Relaxed structures from a DFT study of interstitial H in amorphous In2O3

They can include metastable forms and reference structures, such as a clean host or a free molecule. Learned potentials proposed many of the starting structures, and made any amorphous part.

A periodic cell (HIn72O108, charge -1), relaxed in HSE06:
181
Lattice="13.5484 0 0 0 13.5484 0 0 0 13.5484" pbc="T T T"
In 0.481 2.609 0.128
O 5.273 4.712 0.086
In 9.617 6.34 0.13
In 3.844 11.283 0.352
In 12.855 6.655 0.639
O 10.927 10.802 0.636
O 0.723 11.372 0.738
In 11.216 3.66 0.783
O 1.047 0.782 0.941
O 9.746 8.269 0.958
O 12.826 8.72 1.065
O 2.756 9.514 1.118
O 3.066 6.329 1.204
In 12.392 12.176 1.238
In 4.336 8.065 1.296
In 9.017 10.305 1.253
In 6.786 5.497 1.367
O 5.69 11.085 1.38
O 4.46 2.28 1.477
O 11.187 5.668 1.512
In 9.296 0.713 1.586
O 8.208 12.47 1.581
In 2.971 0.655 1.696
In 3.759 4.379 1.658
O 6.271 7.463 1.86
O 12.99 3.08 1.964
O 8.664 5.167 2.09
O 0.528 6.029 2.136
O 10.292 2.531 2.221
O 3.092 12.138 2.227
O 11.232 0.013 2.27
O 7.769 1.967 2.5
In 1.636 10.742 2.676
O 5.525 4.585 2.873
O 2.275 3.842 3.024
In 12.257 9.252 3.014
In 5.856 2.007 3.122
In 1.817 7.195 3.141
O 8.048 10.095 3.096
O 13.156 11.315 3.082
In 6.735 11.934 3.074
In 10.124 6.313 3.245
O 5.423 13.54 3.169
In 11.949 1.71 3.387
In 0.284 4.415 3.38
O 3.637 8.057 3.361
In 7.096 8.308 3.526
In 8.899 3.416 3.593
O 0.763 8.957 3.628
O 2.727 0.83 3.768
O 11.764 7.405 3.878
O 10.942 10.396 4.113
In 3.821 12.575 4.21
O 8.67 7.283 4.297
O 5.463 10.925 4.494
In 2.889 2.73 4.618
O 10.242 4.753 4.575
O 2.688 10.726 4.629
O 12.787 3.218 4.667
O 8.002 12.541 4.712
O 12.801 0.44 4.838
In 12.19 12.018 4.836
O 4.91 2.486 4.862
O 7.329 3.865 4.933
In 5.738 5.313 4.924
O 0.909 6.135 4.856
O 10.028 1.992 4.999
O 5.843 7.485 4.951
In 9.16 10.823 4.985
In 4.326 9.117 5.056
O 3.809 4.866 5.559
In 1.125 9.601 5.642
In 12.437 6.842 5.727
In 9.095 0.373 5.93
In 11.223 3.619 6.016
O 8.048 9.491 6.076
O 0.145 11.33 6.101
O 10.459 12.282 6.075
O 4.563 13.177 6.145
O 1.662 2.568 6.235
In 2.487 6.208 6.273
In 8.436 7.403 6.348
O 2.657 8.293 6.333
In 5.955 11.534 6.456
In 0.015 1.226 6.57
In 5.443 1.667 6.626
O 13.103 8.561 6.578
O 7.429 1.278 6.896
In 7.806 3.753 6.945
O 7.131 5.813 6.91
O 10.458 7.353 7.005
O 4.962 9.762 6.965
O 12.25 5.295 7.073
O 7.731 11.932 7.474
O 12.307 2.598 7.575
O 9.732 3.934 7.616
O 5.951 3.442 7.741
O 1.486 0.277 7.919
O 1.767 5.148 7.884
In 2.62 3.107 7.96
In 3.45 13.118 7.954
O 9.622 0.568 8.143
In 11.686 8.999 8.069
In 8.084 9.99 8.142
In 0.541 11.81 8.073
O 12.6 13.303 8.068
O 4.044 1.585 8.179
In 3.521 8.975 8.324
O 10.131 10.368 8.291
O 2.522 11.155 8.325
In 10.779 12.376 8.331
O 4.281 6.91 8.412
O 7.94 7.899 8.404
In 13.419 4.417 8.64
In 10.623 5.907 8.568
O 5.367 12.334 8.551
In 7.548 0.044 8.767
In 6.286 6.46 8.764
In 10.578 2.385 9.01
O 12.882 10.434 9.041
H 5.286 11.515 9.073
O 1.08 2.815 9.392
O 11.962 7.445 9.415
O 1.896 8.038 9.47
In 2.718 6.085 9.637
In 5.46 3.07 9.729
O 3.516 3.976 9.654
O 11.586 4.348 9.712
In 0.271 0.901 9.782
O 6.359 1.216 10.035
O 4.363 9.946 9.952
O 9.227 6.028 10.158
O 7.579 9.997 10.194
O 11.874 1.355 10.263
O 6.385 4.893 10.342
O 9.006 2.655 10.352
O 0.491 5.622 10.422
In 8.549 7.962 10.504
In 3.036 11.489 10.457
O 0.831 12.488 10.463
In 0.13 7.793 10.556
O 10.816 12.186 10.562
O 6.456 7.56 10.664
O 8.125 12.901 10.662
In 12.657 11.352 10.937
In 2.496 2.983 11.241
In 9.085 11.136 11.189
In 4.717 0.056 11.372
In 8.396 4.444 11.358
O 9.96 9.2 11.376
In 5.761 9.485 11.392
In 7.999 1.238 11.615
O 4.411 2.226 11.554
In 12.049 5.087 11.567
O 3.479 5.921 11.557
O 1.185 1.443 11.735
O 13.007 9.533 11.824
In 5.534 6.221 12.039
In 11.29 0.685 12.079
O 5.258 11.38 12.198
O 2.306 10.931 12.287
O 11.498 6.95 12.543
O 7.424 3.018 12.575
O 10.214 4.55 12.635
O 0.907 7.505 12.663
O 12.656 12.772 12.69
O 6.264 0.498 12.837
In 1.304 13.025 12.779
O 7.691 6.005 12.899
O 5.034 8.152 12.884
O 9.488 0.666 13.044
O 12.087 2.371 12.981
In 1.981 5.774 12.969
In 11.239 9.032 13.031
O 8.097 10.657 12.969
O 13.399 4.833 13.14
In 5.575 2.57 13.255
O 2.322 3.694 13.266
In 1.058 9.519 13.306
O 3.405 13.332 13.286
In 6.789 12.148 13.498
